Relaxed structures from a DFT study of a free-standing (11-20) film of 6 cation layers cut from α (corundum, R-3c) Al2O3; indexed on a 4.8 × 4.8 × 13.0 Å cell, with 1 H2O taken up on each face per 36 Å² cell

They can include metastable forms, forms that only their symmetry keeps from distorting, and reference structures, such as a clean host or a free molecule. Many lattices were held, and may come from another functional. Learned potentials proposed many of the starting structures, and made any amorphous part.

A film (24 Al, 4 H and 38 O atoms), relaxed in r2SCAN+rVV10:
66
Lattice="5.1177 0 0 0.7097 6.946 0 0 0 30.1" pbc="T T F"
H 5.334 5.744 7.025
H 2.789 4.806 7.409
O 0.624 5.149 7.656
O 3.139 5.262 8.181
O 0.797 0.715 8.452
O 4.628 2.768 8.472
Al 4.569 4.485 9.016
Al 1.654 5.959 9.022
Al 4.264 1.104 9.228
Al 1.176 2.374 9.216
O 1.242 4.13 9.788
O 4.936 6.294 9.796
O 2.719 1.735 9.99
O 5.288 1.739 10.689
O 3.781 4.16 10.743
O 2.402 6.27 10.738
Al 1.977 4.521 11.445
Al 1.634 0.995 11.523
Al 3.834 2.493 11.526
Al 4.206 5.904 11.45
O 3.4 0.673 12.208
O 2.068 2.811 12.208
O 0.534 5.214 12.389
O 3.091 5.216 12.931
O 0.852 0.673 13.153
O 4.619 2.811 13.155
Al 4.18 1.027 13.865
Al 1.291 2.457 13.865
Al 4.532 4.52 13.859
Al 1.65 5.911 13.857
O 1.209 4.157 14.588
O 4.973 6.274 14.587
O 2.736 1.743 14.776
O 5.295 1.742 15.323
O 3.768 4.157 15.512
O 2.414 6.274 15.511
Al 1.622 1.027 16.234
Al 3.851 2.458 16.235
Al 1.972 4.52 16.242
Al 4.208 5.911 16.24
O 3.412 0.673 16.944
O 2.061 2.812 16.946
O 5.649 5.215 17.168
O 3.088 5.216 17.71
O 0.845 0.673 17.891
O 4.631 2.811 17.891
Al 4.197 0.991 18.573
Al 1.278 2.489 18.576
Al 4.534 4.526 18.649
Al 1.645 5.909 18.654
O 2.742 1.745 19.41
O 1.22 4.161 19.362
O 4.959 6.27 19.356
O 0.193 1.749 20.109
O 3.804 4.137 20.303
O 2.379 6.3 20.31
Al 1.736 1.11 20.883
Al 3.766 2.38 20.87
Al 1.967 4.471 21.077
Al 4.17 5.945 21.083
O 3.402 0.716 21.627
O 2.115 2.769 21.647
O 5.6 5.168 21.919
O 2.997 5.282 22.444
H 0.833 5.625 22.69
H 3.405 4.687 23.075

A film (24 Al, 4 H and 38 O atoms), relaxed in r2SCAN+rVV10:
66
Lattice="5.1177 0 0 0.7097 6.946 0 0 0 30.1" pbc="T T F"
H 2.947 2.594 6.984
O 2.159 3.007 7.344
H 2.759 4.359 7.731
O 3.168 5.154 8.241
O 0.784 0.593 8.442
O 4.706 2.769 8.483
Al 1.378 2.366 8.785
Al 4.508 4.385 9.233
Al 1.803 5.965 9.179
Al 4.342 1.11 9.279
O 1.229 4.209 9.721
O 4.948 6.236 9.792
O 2.721 1.709 9.973
O 5.258 1.712 10.729
O 3.749 4.125 10.843
O 2.438 6.271 10.828
Al 1.612 1.053 11.508
Al 1.958 4.489 11.485
Al 4.204 5.925 11.518
Al 3.838 2.438 11.577
O 2.051 2.8 12.233
O 3.389 0.676 12.256
O 0.532 5.205 12.416
O 3.092 5.205 12.984
O 0.851 0.671 13.183
O 4.612 2.801 13.203
Al 4.181 1.019 13.911
Al 1.287 2.438 13.904
Al 4.53 4.505 13.905
Al 1.656 5.913 13.892
O 1.207 4.146 14.621
O 4.976 6.263 14.624
O 2.734 1.734 14.818
O 5.293 1.731 15.367
O 3.767 4.148 15.557
O 2.414 6.266 15.552
Al 1.621 1.018 16.276
Al 3.849 2.449 16.278
Al 1.97 4.511 16.278
Al 4.207 5.902 16.281
O 3.411 0.664 16.984
O 2.059 2.803 16.986
O 5.648 5.206 17.207
O 3.087 5.207 17.75
O 0.844 0.664 17.933
O 4.629 2.802 17.932
Al 4.196 0.982 18.614
Al 1.277 2.481 18.617
Al 4.532 4.517 18.689
Al 1.645 5.899 18.694
O 2.741 1.736 19.45
O 1.219 4.152 19.402
O 4.958 6.261 19.396
O 0.192 1.739 20.15
O 3.803 4.127 20.344
O 2.378 6.29 20.352
Al 1.735 1.1 20.922
Al 3.765 2.371 20.911
Al 1.967 4.462 21.118
Al 4.169 5.935 21.125
O 3.401 0.706 21.666
O 2.114 2.759 21.686
O 5.599 5.158 21.96
O 2.997 5.272 22.485
H 0.831 5.614 22.733
H 3.405 4.677 23.116

A film (24 Al, 4 H and 38 O atoms), relaxed in r2SCAN+rVV10:
66
Lattice="5.1177 0 0 0.7097 6.946 0 0 0 30.5" pbc="T T F"
H 5.333 5.737 6.976
H 2.788 4.797 7.36
O 0.624 5.141 7.607
O 3.139 5.254 8.131
O 0.797 0.708 8.407
O 4.628 2.761 8.426
Al 4.569 4.478 8.968
Al 1.654 5.951 8.974
Al 4.264 1.096 9.182
Al 1.175 2.367 9.169
O 1.242 4.123 9.741
O 4.935 6.285 9.748
O 2.719 1.728 9.943
O 5.287 1.731 10.642
O 3.78 4.152 10.696
O 2.401 6.261 10.69
Al 1.976 4.513 11.398
Al 4.206 5.896 11.404
Al 1.634 0.987 11.475
Al 3.833 2.486 11.478
O 3.399 0.665 12.16
O 2.066 2.803 12.16
O 0.533 5.207 12.343
O 3.09 5.208 12.886
O 0.851 0.665 13.106
O 4.616 2.804 13.108
Al 4.178 1.019 13.815
Al 1.289 2.449 13.816
Al 4.529 4.511 13.816
Al 1.649 5.903 13.811
O 1.207 4.148 14.537
O 4.972 6.266 14.539
O 2.733 1.732 14.726
O 5.292 1.734 15.275
O 3.765 4.147 15.472
O 2.416 6.264 15.468
Al 1.621 1.02 16.182
Al 3.845 2.439 16.188
Al 1.97 4.506 16.189
Al 4.213 5.914 16.198
O 3.41 0.672 16.909
O 2.053 2.801 16.892
O 5.649 5.207 17.108
O 3.09 5.209 17.675
O 0.832 0.675 17.838
O 4.61 2.8 17.857
Al 1.281 2.435 18.521
Al 4.17 1.051 18.581
Al 4.52 4.491 18.599
Al 1.648 5.926 18.578
O 1.192 4.128 19.245
O 4.998 6.273 19.267
O 2.702 1.704 19.373
O 5.279 1.716 20.111
O 2.381 6.234 20.313
O 3.793 4.21 20.351
Al 1.769 1.118 20.84
Al 1.948 4.385 20.856
Al 4.358 5.962 20.914
Al 3.924 2.373 21.257
O 2.149 2.776 21.589
O 3.338 0.59 21.655
O 0.602 5.135 21.863
H 5.342 4.351 22.396
O 4.731 2.953 22.719
H 4.238 2.784 23.524
